Relaxed structures from a DFT study of vanadium on Se's site in free-standing monolayer 2H-WSe2

They can include metastable forms and reference structures, such as a clean host or a free molecule. Learned potentials proposed many of the starting structures, and made any amorphous part.

A slab (Se71VW36, charge -1, net moment 4 μB), relaxed in r2SCAN+rVV10:
108
Lattice="19.7951 0 0 -9.8975 17.143 0 0 0 19" pbc="T T F"
Se -0.002 1.892 7.655
Se -1.654 4.788 7.737
Se 1.652 4.783 7.74
Se -8.203 16.151 7.704
Se 8.206 16.156 7.708
Se 3.286 1.914 7.762
Se 6.593 1.91 7.816
Se 9.896 1.909 7.834
Se 13.199 1.91 7.815
Se 16.504 1.915 7.76
Se 4.946 4.76 7.812
Se 8.246 4.76 7.835
Se 11.547 4.76 7.835
Se 14.846 4.762 7.811
Se -3.303 7.623 7.81
Se 0 7.646 7.787
Se 3.302 7.622 7.811
Se 6.596 7.615 7.83
Se 9.896 7.613 7.836
Se 13.196 7.616 7.829
Se -4.948 10.473 7.822
Se -1.651 10.486 7.813
Se 1.651 10.486 7.814
Se 4.947 10.473 7.823
Se 8.244 10.467 7.824
Se 11.549 10.466 7.823
Se -6.593 13.319 7.803
Se -3.295 13.333 7.813
Se 0 13.339 7.82
Se 3.295 13.334 7.814
Se 6.594 13.321 7.804
Se 9.897 13.316 7.788
Se -4.932 16.187 7.788
Se -1.645 16.195 7.82
Se 1.645 16.195 7.82
Se 4.933 16.188 7.79
W 9.905 17.119 9.297
W -1.557 2.876 9.368
W 1.548 2.869 9.373
W -0.002 5.715 9.419
W -8.254 14.295 9.438
W 8.255 14.297 9.439
W -6.618 17.134 9.413
W 6.617 17.14 9.414
W 6.592 0.003 9.474
W 9.897 0 9.491
W 13.203 0.003 9.474
W 4.921 2.852 9.46
W 8.236 2.853 9.495
W 11.556 2.853 9.495
W 14.871 2.853 9.459
W -3.28 5.704 9.457
W 3.278 5.702 9.459
W 6.587 5.71 9.491
W 9.896 5.71 9.501
W 13.205 5.711 9.49
W -4.944 8.568 9.487
W -1.648 8.576 9.468
W 1.647 8.575 9.469
W 4.942 8.568 9.488
W 8.244 8.568 9.496
W 11.549 8.568 9.495
W -6.598 11.43 9.483
W -3.298 11.432 9.482
W 0 11.432 9.481
W 3.298 11.433 9.483
W 6.597 11.43 9.484
W 9.897 11.428 9.477
W -4.95 14.29 9.466
W -1.652 14.289 9.483
W 1.652 14.29 9.484
W 4.951 14.291 9.467
Se 3.163 1.903 11.071
Se 6.558 1.902 11.143
Se 13.235 1.903 11.143
Se 16.629 1.909 11.072
Se -1.587 4.704 11.094
Se 1.582 4.702 11.095
Se 4.914 4.745 11.135
Se 14.877 4.747 11.133
Se -3.282 7.599 11.135
Se -0.001 7.6 11.115
Se 3.28 7.599 11.136
Se -4.947 10.478 11.148
Se -1.649 10.473 11.142
Se 1.648 10.473 11.143
Se 4.946 10.479 11.149
Se 8.248 10.484 11.15
Se 11.547 10.484 11.15
Se -3.309 13.342 11.142
Se 0 13.336 11.146
Se 3.309 13.342 11.143
Se -6.615 13.358 11.126
Se 6.616 13.359 11.127
Se 9.898 13.355 11.116
Se -4.982 16.206 11.113
Se -1.661 16.194 11.147
Se 1.66 16.195 11.148
Se 4.983 16.208 11.114
Se -8.297 16.265 11.069
Se 8.302 16.27 11.067
Se 9.897 1.903 11.156
Se 8.236 4.757 11.159
Se 11.557 4.757 11.159
Se 6.587 7.614 11.156
Se 9.897 7.618 11.161
Se 13.206 7.615 11.156
V -0.016 1.672 11.345

A slab (Se71VW36, charge -1, net moment 2 μB), relaxed in HSE06:
108
Lattice="19.7233 0 0 -9.8616 17.0809 0 0 0 19" pbc="T T F"
Se -0.006 1.894 7.706
Se 3.318 1.877 7.77
Se 6.578 1.9 7.849
Se 13.144 1.9 7.846
Se 16.411 1.887 7.772
Se 4.927 4.743 7.848
Se 14.786 4.748 7.838
Se -1.652 4.786 7.763
Se 1.64 4.78 7.771
Se -3.294 7.599 7.842
Se 0 7.618 7.824
Se -1.644 10.446 7.849
Se -6.571 13.275 7.843
Se -3.279 13.279 7.849
Se 6.575 13.281 7.849
Se 9.861 13.279 7.842
Se -8.183 16.103 7.763
Se -4.907 16.117 7.825
Se 4.922 16.126 7.835
Se 8.198 16.116 7.774
Se 9.861 1.9 7.863
Se 8.214 4.743 7.867
Se 11.5 4.745 7.863
Se 3.291 7.592 7.851
Se 6.572 7.59 7.868
Se 9.857 7.59 7.871
Se 13.144 7.593 7.861
Se -4.932 10.438 7.858
Se 1.649 10.445 7.853
Se 4.933 10.437 7.865
Se 8.215 10.435 7.866
Se 11.503 10.435 7.862
Se 0.004 13.286 7.856
Se 3.287 13.283 7.855
Se -1.635 16.131 7.852
Se 1.641 16.132 7.853
W 0.026 0.012 9.376
W 1.612 2.827 9.371
W -1.623 2.859 9.377
W -0.012 5.696 9.447
W -6.577 17.071 9.448
W 9.864 -0.001 9.519
W 13.153 0.002 9.505
W 16.452 0.01 9.454
W 4.908 2.836 9.489
W 8.212 2.842 9.523
W 11.51 2.844 9.52
W 14.81 2.843 9.483
W -3.276 5.686 9.482
W 3.265 5.677 9.49
W 6.564 5.687 9.522
W 9.858 5.691 9.529
W 13.151 5.692 9.515
W -4.928 8.539 9.517
W -1.644 8.543 9.5
W 1.641 8.541 9.504
W 4.924 8.537 9.525
W 8.214 8.54 9.53
W 11.505 8.54 9.527
W -6.575 11.39 9.518
W -3.285 11.387 9.515
W 0.001 11.387 9.514
W 3.288 11.39 9.52
W 6.575 11.393 9.523
W 9.861 11.391 9.518
W -8.218 14.248 9.484
W -4.927 14.231 9.501
W -1.642 14.234 9.514
W 1.647 14.236 9.516
W 4.935 14.237 9.507
W 8.225 14.253 9.487
W -3.287 17.078 9.503
Se 3.19 1.877 11.108
Se 16.528 1.905 11.11
Se -1.601 4.682 11.115
Se 1.574 4.667 11.109
Se -0.004 7.568 11.143
Se -4.951 16.14 11.143
Se -8.248 16.201 11.116
Se 4.963 16.151 11.145
Se 8.272 16.214 11.112
Se 6.544 1.894 11.166
Se 9.863 1.895 11.181
Se 13.18 1.899 11.164
Se 4.898 4.725 11.16
Se 8.207 4.738 11.185
Se 11.513 4.74 11.182
Se 14.816 4.733 11.152
Se -3.274 7.57 11.161
Se 3.267 7.565 11.167
Se 6.564 7.585 11.186
Se 9.86 7.59 11.189
Se 13.156 7.587 11.18
Se -4.929 10.439 11.177
Se -1.642 10.431 11.172
Se 1.642 10.432 11.175
Se 4.929 10.44 11.183
Se 8.218 10.447 11.185
Se 11.505 10.446 11.182
Se -6.585 13.306 11.162
Se -3.291 13.288 11.172
Se 0.002 13.285 11.175
Se 3.296 13.293 11.177
Se 6.591 13.313 11.167
Se 9.864 13.312 11.155
Se -1.649 16.133 11.174
Se 1.654 16.136 11.175
V 0.057 1.927 11.294

A slab (Se71VW36, charge -1, net moment 4 μB), relaxed in HSE06:
108
Lattice="19.7233 0 0 -9.8616 17.0809 0 0 0 19" pbc="T T F"
Se 0 1.885 7.634
Se 3.279 1.902 7.717
Se 16.444 1.902 7.717
Se -1.648 4.774 7.693
Se 1.647 4.773 7.694
Se 0 7.62 7.743
Se -8.18 16.093 7.674
Se 8.182 16.094 7.675
Se 6.569 1.901 7.773
Se 9.862 1.901 7.79
Se 13.154 1.902 7.773
Se 4.929 4.743 7.769
Se 8.216 4.741 7.79
Se 11.506 4.741 7.79
Se 14.794 4.743 7.769
Se -3.291 7.594 7.767
Se 3.291 7.594 7.767
Se 6.573 7.586 7.785
Se 9.861 7.583 7.792
Se 13.15 7.586 7.785
Se -4.93 10.434 7.779
Se -1.645 10.449 7.769
Se 1.646 10.449 7.77
Se 4.93 10.434 7.78
Se 8.216 10.427 7.78
Se 11.508 10.427 7.78
Se -6.569 13.27 7.761
Se -3.283 13.285 7.771
Se 0 13.291 7.776
Se 3.284 13.285 7.771
Se 6.57 13.271 7.762
Se 9.862 13.266 7.75
Se -4.92 16.129 7.751
Se -1.64 16.136 7.777
Se 1.64 16.136 7.777
Se 4.92 16.129 7.752
W -1.564 2.872 9.321
W 1.563 2.869 9.321
W 9.864 17.053 9.27
W 6.568 0.002 9.428
W 9.862 -0.001 9.443
W 13.156 0.002 9.428
W 4.904 2.842 9.415
W 8.208 2.842 9.447
W 11.515 2.842 9.447
W 14.818 2.842 9.414
W -3.267 5.683 9.412
W -0.001 5.697 9.371
W 3.267 5.683 9.412
W 6.565 5.688 9.443
W 13.158 5.689 9.443
W -4.926 8.536 9.44
W -1.642 8.545 9.421
W 1.642 8.545 9.421
W 4.925 8.536 9.44
W 8.215 8.535 9.448
W 11.508 8.535 9.448
W -6.574 11.386 9.437
W -3.287 11.39 9.436
W 0 11.391 9.433
W 3.287 11.39 9.436
W 6.574 11.386 9.437
W 9.862 11.383 9.432
W -8.222 14.238 9.397
W -4.933 14.236 9.421
W -1.646 14.237 9.436
W 1.646 14.237 9.436
W 4.934 14.236 9.421
W 8.223 14.239 9.397
W -6.599 17.074 9.372
W 6.6 17.075 9.372
W 9.861 5.687 9.453
Se 3.164 1.898 11.024
Se 16.559 1.9 11.024
Se -1.581 4.692 11.046
Se 1.58 4.691 11.046
Se -8.267 16.194 11.026
Se 8.269 16.195 11.025
Se 6.537 1.895 11.092
Se 9.862 1.896 11.105
Se 13.186 1.895 11.092
Se 4.899 4.729 11.084
Se 8.207 4.738 11.108
Se 11.516 4.739 11.108
Se 14.824 4.73 11.083
Se -3.269 7.572 11.085
Se 0 7.574 11.063
Se 3.269 7.572 11.085
Se 6.564 7.585 11.105
Se 9.862 7.588 11.11
Se 13.159 7.586 11.105
Se -4.928 10.439 11.098
Se -1.642 10.435 11.092
Se 1.642 10.435 11.092
Se 4.928 10.439 11.098
Se 8.218 10.442 11.1
Se 11.505 10.442 11.1
Se -6.589 13.304 11.079
Se -3.296 13.292 11.093
Se 0 13.287 11.096
Se 3.297 13.292 11.093
Se 6.59 13.305 11.079
Se 9.862 13.301 11.068
Se -4.966 16.147 11.063
Se -1.654 16.135 11.097
Se 1.654 16.135 11.097
Se 4.966 16.147 11.064
V -0.002 1.748 11.366

A slab (Se71VW36, charge -2, net moment 3 μB), relaxed in r2SCAN+rVV10:
108
Lattice="19.7951 0 0 -9.8975 17.143 0 0 0 19" pbc="T T F"
Se 0.001 1.904 7.749
Se 3.336 1.887 7.815
Se 16.466 1.888 7.82
Se -1.652 4.8 7.817
Se 1.65 4.797 7.819
Se -8.216 16.171 7.818
Se 8.214 16.168 7.814
Se 6.608 1.904 7.893
Se 9.899 1.904 7.911
Se 13.19 1.904 7.893
Se 4.952 4.763 7.886
Se 8.25 4.76 7.914
Se 11.546 4.76 7.914
Se 14.844 4.763 7.887
Se -3.303 7.627 7.893
Se 3.303 7.625 7.893
Se 6.599 7.621 7.914
Se 9.898 7.619 7.92
Se 13.197 7.621 7.914
Se 0 7.651 7.865
Se -4.948 10.477 7.911
Se -1.65 10.484 7.901
Se 1.65 10.484 7.901
Se 4.948 10.476 7.911
Se 8.247 10.475 7.913
Se 11.549 10.475 7.914
Se -6.594 13.327 7.893
Se -3.292 13.329 7.901
Se 0 13.333 7.906
Se 3.293 13.328 7.9
Se 6.594 13.326 7.893
Se 9.898 13.33 7.886
Se -4.92 16.174 7.865
Se -1.642 16.187 7.901
Se 1.643 16.187 7.901
Se 4.921 16.174 7.865
W -0.005 0.025 9.431
W -1.621 2.846 9.436
W 1.63 2.838 9.433
W 4.936 2.849 9.533
W 14.861 2.849 9.533
W -3.285 5.706 9.533
W -0.002 5.734 9.501
W 3.286 5.705 9.532
W -8.248 14.302 9.532
W 8.248 14.301 9.532
W -6.579 17.135 9.5
W 6.583 17.131 9.5
W 8.244 2.851 9.573
W 11.553 2.851 9.573
W 6.593 5.71 9.568
W 9.898 5.712 9.581
W 13.203 5.71 9.569
W -4.941 8.57 9.573
W -1.645 8.574 9.554
W 1.646 8.574 9.554
W 4.942 8.569 9.572
W 8.247 8.572 9.581
W 11.549 8.572 9.581
W -6.596 11.436 9.573
W -3.296 11.43 9.571
W 0 11.429 9.569
W 3.296 11.43 9.571
W 6.596 11.435 9.572
W 9.898 11.436 9.568
W -4.944 14.288 9.554
W -1.648 14.285 9.569
W 1.649 14.285 9.569
W 4.944 14.287 9.554
W -3.298 17.138 9.554
W 0.001 17.139 9.571
W 3.299 17.138 9.554
Se 3.207 1.894 11.162
Se 6.569 1.901 11.219
Se 9.899 1.901 11.236
Se 13.229 1.901 11.219
Se 16.594 1.894 11.159
Se -1.593 4.686 11.162
Se 1.592 4.683 11.158
Se 4.92 4.745 11.207
Se 14.876 4.745 11.208
Se 8.239 4.756 11.237
Se 11.557 4.756 11.237
Se -3.28 7.594 11.218
Se 0 7.6 11.205
Se 3.281 7.593 11.218
Se 6.589 7.613 11.237
Se 9.898 7.619 11.244
Se 13.207 7.613 11.237
Se -4.946 10.478 11.236
Se -1.647 10.469 11.231
Se 1.648 10.469 11.23
Se 4.946 10.477 11.235
Se 8.248 10.487 11.237
Se 11.548 10.487 11.237
Se -3.304 13.339 11.231
Se 0 13.333 11.233
Se 3.305 13.338 11.23
Se -6.611 13.362 11.219
Se 6.611 13.361 11.218
Se 9.898 13.367 11.207
Se -4.964 16.2 11.205
Se -1.656 16.192 11.231
Se 1.657 16.192 11.23
Se 4.965 16.199 11.205
Se -8.287 16.28 11.158
Se 8.286 16.276 11.16
V 0.006 1.897 11.251

A slab (Se71VW36, charge -2, net moment 1 μB), relaxed in r2SCAN+rVV10:
108
Lattice="19.7951 0 0 -9.8975 17.143 0 0 0 19" pbc="T T F"
Se -1.668 4.952 7.714
Se -8.093 16.08 7.714
Se 3.238 1.884 7.915
Se 6.571 1.903 7.943
Se 13.19 1.918 7.947
Se 16.448 1.893 7.876
Se 1.601 4.72 7.915
Se 11.518 4.755 7.938
Se 14.822 4.777 7.9
Se 3.284 7.597 7.943
Se 9.867 7.602 7.94
Se 13.178 7.622 7.908
Se -3.313 7.689 7.874
Se 0.014 7.67 7.898
Se -4.932 10.486 7.894
Se -1.624 10.512 7.904
Se 1.67 10.497 7.936
Se 8.227 10.455 7.938
Se 11.541 10.459 7.908
Se -6.545 13.287 7.874
Se -3.256 13.338 7.905
Se 6.606 13.322 7.947
Se 9.898 13.306 7.9
Se 0.034 13.353 7.938
Se -4.898 16.178 7.898
Se -1.622 16.199 7.936
Se 4.957 16.196 7.945
Se 8.214 16.156 7.876
Se -0.112 1.841 7.952
Se 9.883 1.908 7.957
Se 4.898 4.733 7.962
Se 8.21 4.748 7.958
Se 6.567 7.594 7.958
Se 4.944 10.463 7.957
Se 3.323 13.345 7.96
Se 1.671 16.206 7.96
W -1.784 3.131 9.427
W -9.728 16.891 9.427
W -0.064 5.745 9.527
W -3.297 5.787 9.519
W -8.185 14.251 9.519
W -6.604 17.072 9.527
W 9.906 0.004 9.618
W 13.222 0.014 9.62
W 16.498 0.002 9.599
W 1.527 2.787 9.573
W 4.89 2.811 9.6
W 8.219 2.845 9.62
W 11.537 2.863 9.613
W 14.864 2.877 9.574
W 3.23 5.687 9.6
W 6.558 5.691 9.622
W 9.874 5.704 9.609
W 13.181 5.725 9.576
W -4.955 8.596 9.56
W -1.654 8.608 9.556
W 1.65 8.589 9.593
W 4.924 8.553 9.62
W 8.227 8.557 9.609
W 11.536 8.566 9.581
W -6.581 11.412 9.56
W -3.283 11.438 9.569
W 0.015 11.445 9.594
W 3.306 11.435 9.618
W 6.598 11.418 9.613
W 9.899 11.41 9.576
W -4.92 14.265 9.556
W -1.629 14.291 9.594
W 1.67 14.298 9.618
W 4.973 14.301 9.62
W 8.274 14.292 9.574
W -3.284 17.135 9.593
V -0.617 1.55 10.817
Se 3.161 1.83 11.228
Se 16.582 1.948 11.241
Se 1.516 4.68 11.228
Se -1.678 4.844 11.225
Se 14.865 4.806 11.213
Se -0.021 7.627 11.219
Se 13.199 7.629 11.235
Se -3.305 7.653 11.217
Se -4.938 10.483 11.232
Se -1.647 10.487 11.242
Se 11.557 10.474 11.235
Se -6.573 13.312 11.217
Se -3.288 13.331 11.242
Se 9.944 13.328 11.214
Se -8.191 16.125 11.225
Se -4.952 16.169 11.219
Se 8.328 16.245 11.241
Se 6.55 1.885 11.272
Se 9.888 1.908 11.28
Se 13.227 1.937 11.265
Se 4.876 4.72 11.263
Se 8.219 4.751 11.28
Se 11.547 4.773 11.263
Se 3.257 7.588 11.272
Se 6.574 7.6 11.28
Se 9.891 7.616 11.261
Se 1.647 10.482 11.27
Se 4.947 10.467 11.28
Se 8.257 10.471 11.263
Se 0.011 13.34 11.268
Se 3.322 13.343 11.281
Se 6.641 13.344 11.266
Se -1.646 16.186 11.27
Se 1.669 16.206 11.281
Se 4.978 16.208 11.286

A slab (Se71VW36, charge -2, net moment 1 μB), relaxed in HSE06:
108
Lattice="19.7233 0 0 -9.8616 17.0809 0 0 0 19" pbc="T T F"
Se -0.007 1.896 7.709
Se 3.322 1.877 7.776
Se 16.408 1.889 7.781
Se -1.654 4.786 7.773
Se 1.638 4.778 7.783
Se -0.001 7.618 7.844
Se -8.183 16.103 7.775
Se -4.905 16.114 7.841
Se 8.196 16.118 7.789
Se 6.58 1.899 7.865
Se 9.863 1.9 7.883
Se 13.144 1.9 7.865
Se 4.928 4.743 7.863
Se 8.216 4.745 7.887
Se 11.499 4.745 7.883
Se 14.785 4.748 7.859
Se -3.295 7.598 7.86
Se 3.292 7.59 7.868
Se 6.572 7.59 7.888
Se 9.858 7.59 7.892
Se 13.145 7.594 7.881
Se -4.932 10.436 7.881
Se -1.643 10.446 7.873
Se 1.648 10.444 7.876
Se 4.933 10.435 7.889
Se 8.216 10.436 7.888
Se 11.503 10.436 7.885
Se -6.571 13.275 7.861
Se -3.279 13.279 7.87
Se 0.006 13.285 7.879
Se 3.289 13.283 7.877
Se 6.576 13.281 7.868
Se 9.861 13.279 7.857
Se -1.632 16.13 7.873
Se 1.642 16.131 7.876
Se 4.922 16.125 7.854
W 0.027 0.021 9.383
W 1.615 2.818 9.375
W -1.624 2.857 9.384
W 9.864 0.001 9.537
W 13.156 0.003 9.523
W 16.45 0.02 9.467
W 4.906 2.832 9.499
W 8.212 2.842 9.539
W 11.512 2.846 9.538
W 14.814 2.839 9.497
W -3.27 5.685 9.496
W -0.017 5.691 9.459
W 3.263 5.675 9.503
W 6.564 5.688 9.537
W 9.86 5.691 9.546
W 13.149 5.694 9.533
W -4.927 8.535 9.535
W -1.647 8.538 9.518
W 1.645 8.535 9.521
W 4.923 8.531 9.542
W 8.215 8.538 9.548
W 11.505 8.539 9.545
W -6.573 11.392 9.536
W -3.286 11.388 9.534
W 0.002 11.386 9.535
W 3.287 11.391 9.54
W 6.576 11.397 9.542
W 9.862 11.397 9.535
W -8.22 14.249 9.497
W -4.929 14.231 9.516
W -1.642 14.233 9.533
W 1.649 14.234 9.537
W 4.939 14.236 9.525
W 8.228 14.254 9.502
W -6.578 17.077 9.455
W -3.287 17.078 9.517
Se 3.19 1.878 11.116
Se 16.532 1.908 11.123
Se -1.599 4.674 11.126
Se 1.57 4.657 11.115
Se -8.25 16.209 11.122
Se 8.275 16.223 11.119
Se 6.541 1.894 11.176
Se 9.863 1.897 11.195
Se 13.183 1.901 11.179
Se 4.897 4.721 11.169
Se 8.207 4.739 11.198
Se 11.512 4.741 11.197
Se 14.818 4.731 11.163
Se -3.274 7.566 11.177
Se -0.004 7.561 11.155
Se 3.268 7.559 11.182
Se 6.564 7.583 11.201
Se 9.861 7.59 11.204
Se 13.156 7.587 11.197
Se -4.929 10.437 11.192
Se -1.642 10.429 11.187
Se 1.642 10.428 11.191
Se 4.931 10.437 11.197
Se 8.22 10.448 11.198
Se 11.505 10.448 11.195
Se -6.587 13.31 11.175
Se -3.293 13.29 11.188
Se 0.002 13.284 11.192
Se 3.299 13.294 11.193
Se 6.595 13.316 11.182
Se 9.866 13.316 11.17
Se -4.955 16.142 11.152
Se -1.65 16.135 11.188
Se 1.655 16.137 11.19
Se 4.967 16.153 11.158
V 0.055 1.925 11.291

A slab (Se71VW36, charge +1, net moment 2 μB), relaxed in HSE06:
108
Lattice="19.7233 0 0 -9.8616 17.0809 0 0 0 19" pbc="T T F"
Se 0.002 1.913 7.624
Se 3.335 1.877 7.725
Se 16.393 1.881 7.729
Se 1.652 4.768 7.749
Se 6.586 1.897 7.821
Se 9.862 1.896 7.835
Se 13.137 1.897 7.82
Se 4.942 4.75 7.818
Se 8.224 4.747 7.841
Se 11.502 4.747 7.843
Se 14.784 4.75 7.822
Se -1.653 4.758 7.756
Se -3.298 7.575 7.842
Se -0.001 7.598 7.816
Se 3.299 7.579 7.838
Se 6.581 7.594 7.849
Se -1.65 10.428 7.842
Se 1.648 10.428 7.84
Se -6.589 13.285 7.84
Se -3.29 13.27 7.837
Se -0.001 13.271 7.837
Se 3.289 13.271 7.835
Se 6.589 13.285 7.838
Se 9.861 13.286 7.842
Se -8.252 16.141 7.791
Se -4.92 16.112 7.808
Se -1.64 16.121 7.827
Se 1.638 16.121 7.826
Se 4.919 16.113 7.806
Se 8.25 16.141 7.789
Se 9.863 7.596 7.855
Se 13.144 7.593 7.852
Se -4.94 10.432 7.853
Se 4.94 10.434 7.85
Se 8.223 10.44 7.856
Se 11.502 10.44 7.857
W 1.631 2.799 9.316
W 18.1 2.787 9.326
W 3.271 0.015 9.429
W 16.451 0.016 9.429
W -0.006 0.15 9.402
W -0.001 5.666 9.435
W 4.914 2.843 9.461
W 8.216 2.843 9.496
W 11.508 2.843 9.496
W 14.809 2.841 9.463
W 3.281 5.654 9.473
W 6.574 5.688 9.501
W 9.862 5.692 9.511
W 13.151 5.687 9.504
W 16.445 5.652 9.479
W -1.644 8.519 9.495
W 1.644 8.519 9.493
W 4.932 8.531 9.51
W 8.219 8.541 9.518
W 11.505 8.541 9.52
W 14.792 8.529 9.513
W -3.29 11.378 9.507
W 0 11.373 9.501
W 3.29 11.379 9.505
W 6.581 11.395 9.512
W 9.861 11.397 9.516
W 13.142 11.395 9.514
W -4.938 14.233 9.49
W -1.646 14.227 9.495
W 1.645 14.227 9.494
W 4.937 14.233 9.489
W -8.234 14.264 9.491
W 8.232 14.265 9.49
W -3.291 17.077 9.478
W -0.001 17.075 9.492
W 3.29 17.077 9.477
Se 3.208 1.885 11.084
Se 6.55 1.892 11.139
Se 13.173 1.891 11.139
Se 16.512 1.883 11.086
Se -1.58 4.642 11.122
Se 1.586 4.651 11.116
Se 4.921 4.72 11.144
Se 14.803 4.718 11.147
Se 0.001 7.549 11.135
Se -4.959 16.148 11.123
Se -1.652 16.13 11.15
Se 1.651 16.13 11.149
Se 4.957 16.148 11.122
Se -8.263 16.242 11.098
Se 8.257 16.241 11.101
Se 9.861 1.89 11.156
Se 8.215 4.735 11.166
Se 11.509 4.734 11.167
Se -3.277 7.55 11.155
Se 3.279 7.552 11.15
Se 6.572 7.582 11.173
Se 9.861 7.588 11.179
Se 13.152 7.581 11.176
Se -4.932 10.435 11.172
Se -1.643 10.419 11.162
Se 1.644 10.419 11.16
Se 4.932 10.436 11.17
Se 8.218 10.446 11.179
Se 11.504 10.446 11.18
Se -6.589 13.315 11.16
Se -3.294 13.287 11.159
Se 0 13.278 11.157
Se 3.293 13.286 11.157
Se 6.588 13.315 11.158
Se 9.861 13.317 11.164
V 0.029 2.491 11.376

A slab (Se71VW36, net moment 3 μB), relaxed in HSE06:
108
Lattice="19.7233 0 0 -9.8616 17.0809 0 0 0 19" pbc="T T F"
Se 0 1.9 7.633
Se 3.311 1.893 7.728
Se 16.434 1.908 7.746
Se -1.654 4.741 7.746
Se 1.647 4.781 7.719
Se -8.205 16.116 7.732
Se 8.191 16.113 7.722
Se 6.578 1.906 7.802
Se 9.863 1.904 7.818
Se 13.149 1.904 7.806
Se 8.219 4.749 7.822
Se 11.504 4.748 7.822
Se 14.789 4.747 7.804
Se 4.933 4.752 7.8
Se -3.293 7.588 7.806
Se -0.004 7.608 7.788
Se 3.292 7.592 7.81
Se 6.575 7.595 7.823
Se 9.86 7.593 7.829
Se 13.146 7.592 7.823
Se -4.935 10.435 7.819
Se -1.648 10.441 7.81
Se 1.645 10.442 7.81
Se 4.933 10.438 7.823
Se 8.216 10.437 7.823
Se 11.502 10.437 7.822
Se -6.58 13.279 7.803
Se -3.287 13.281 7.807
Se -0.001 13.285 7.812
Se 3.285 13.282 7.81
Se 6.577 13.282 7.81
Se 9.857 13.28 7.801
Se -4.917 16.124 7.782
Se -1.639 16.134 7.807
Se 1.639 16.134 7.809
Se 4.915 16.127 7.787
W -0.028 0.046 9.323
W 1.596 2.851 9.317
W 3.274 0.008 9.402
W 16.453 0.007 9.41
W -1.574 2.805 9.36
W 4.912 2.849 9.443
W 0.002 5.675 9.41
W 3.267 5.674 9.45
W 11.493 14.251 9.444
W 6.569 0.004 9.458
W 9.861 0.002 9.474
W 13.152 0.005 9.462
W 8.212 2.848 9.477
W 11.512 2.847 9.479
W 14.814 2.845 9.452
W -3.274 5.676 9.452
W 6.568 5.694 9.478
W 9.861 5.694 9.487
W 13.153 5.691 9.479
W -4.928 8.534 9.479
W -1.646 8.535 9.463
W 1.641 8.536 9.463
W 4.926 8.537 9.482
W 8.215 8.543 9.489
W 11.505 8.542 9.488
W -6.578 11.393 9.478
W -3.289 11.387 9.474
W -0.001 11.386 9.472
W 3.285 11.389 9.477
W 6.576 11.394 9.482
W 9.859 11.394 9.479
W -4.936 14.237 9.458
W -1.647 14.236 9.47
W 1.644 14.236 9.472
W 4.933 14.239 9.463
W 8.226 14.262 9.45
Se 3.192 1.897 11.058
Se 6.545 1.899 11.12
Se 9.861 1.898 11.137
Se 13.177 1.898 11.126
Se 16.53 1.891 11.07
Se -1.591 4.665 11.07
Se 1.579 4.667 11.08
Se 4.907 4.733 11.119
Se 8.209 4.741 11.142
Se 11.512 4.742 11.144
Se 14.814 4.732 11.124
Se -3.274 7.567 11.127
Se -0.003 7.559 11.103
Se 3.269 7.566 11.125
Se 6.566 7.588 11.145
Se 9.861 7.592 11.149
Se 13.155 7.588 11.144
Se -4.931 10.439 11.137
Se -1.644 10.431 11.131
Se 1.64 10.43 11.132
Se 4.927 10.441 11.141
Se 8.217 10.448 11.146
Se 11.504 10.448 11.143
Se -6.59 13.311 11.121
Se -3.297 13.292 11.129
Se -0.002 13.287 11.131
Se 3.292 13.293 11.132
Se 6.588 13.314 11.125
Se 9.86 13.313 11.12
Se -4.96 16.149 11.097
Se -1.654 16.137 11.129
Se 1.65 16.137 11.13
Se -8.265 16.218 11.059
Se 4.957 16.151 11.103
Se 8.252 16.227 11.08
V 0.216 1.792 11.367
